Relaxed point defects in Ca4Zr4HfSc7AsS23 (P1)

Each is one defect in a periodic cell, named by the atoms that it adds and removes. Nearby atoms may have rearranged, and its site needn't be the most stable one. Unless it was free, the lattice is the bulk crystal's, which may come from another functional.

One S vacancy (As2Ca8Hf2S45Sc14Zr8), relaxed in r2SCAN:
79
Lattice="6.4146 11.1184 0.01 6.4502 -11.1228 -0.0043 8.5963 14.7118 -13.2433" pbc="T T T"
Sc 13.331 8.223 -13.205
Zr 13.395 11.831 -13.216
Zr 16.552 17.483 -13.228
Sc 16.61 21.214 -13.231
S 15.495 4.54 -11.881
S 12.269 6.32 -11.792
S 15.607 8.128 -11.827
S 9.085 11.949 -11.817
S 15.525 11.894 -11.774
S 12.346 13.801 -11.838
S 18.764 13.779 -11.788
S 15.456 15.591 -11.833
S 15.48 19.319 -11.801
S 12.35 21.108 -11.829
S 12.293 10.068 -11.742
Ca 8.074 13.764 -9.958
Ca 11.206 8.226 -9.903
Ca 14.422 13.778 -9.919
Ca 17.537 8.472 -9.818
As 13.309 4.626 -8.263
S 13.336 0.885 -8.082
S 10.099 6.442 -8.072
S 16.58 6.5 -8.098
S 6.863 8.33 -8.082
S 13.327 8.339 -8.058
S 10.149 10.132 -8.082
S 10.134 13.852 -8.082
S 13.355 15.693 -8.082
S 10.118 2.735 -8.049
S 16.549 10.192 -8.012
S 13.344 12.01 -8.03
Hf 12.312 2.793 -6.691
Zr 15.449 4.615 -6.729
Sc 9.072 12.002 -6.653
Zr 12.281 -0.975 -6.594
Sc 9.044 0.907 -6.571
Zr 9.027 4.614 -6.629
Sc 5.822 6.445 -6.632
Sc 12.276 6.457 -6.618
Sc 9.057 8.289 -6.642
Sc 15.466 8.31 -6.597
Zr 12.258 10.147 -6.606
Sc 12.242 13.876 -6.605
S 11.215 -2.818 -5.172
S 7.966 -0.951 -5.153
S 11.259 0.911 -5.186
S 14.398 2.737 -5.227
S 7.98 2.766 -5.157
S 4.735 4.62 -5.211
S 11.193 4.569 -5.195
S 8.006 6.438 -5.18
S 14.438 6.433 -5.193
S 11.175 8.302 -5.167
S 7.979 10.152 -5.206
S 11.19 12.006 -5.17
Ca 10.116 -4.679 -3.369
Ca 6.917 0.915 -3.353
Ca 6.982 11.937 -3.378
Ca 10.138 6.438 -3.309
As 12.129 2.801 -1.702
S 5.922 -1.057 -1.534
S 12.267 -0.931 -1.462
S 9.04 0.903 -1.451
S 5.882 6.572 -1.54
S 5.845 -4.652 -1.431
S 9.1 -2.833 -1.448
S 2.65 0.959 -1.41
S 5.806 2.723 -1.407
S 2.712 4.573 -1.398
S 9.03 4.619 -1.422
S 9.095 8.309 -1.436
Zr 7.734 -8.354 -0.245
Sc 4.894 0.673 -0.19
Sc 4.931 4.807 -0.185
Sc 8.03 -4.682 -0.004
Zr 11.225 -2.763 -0.005
Sc 8.014 -1.006 0.003
Sc 1.587 -0.936 -0.02
Hf 11.145 0.913 -0.042
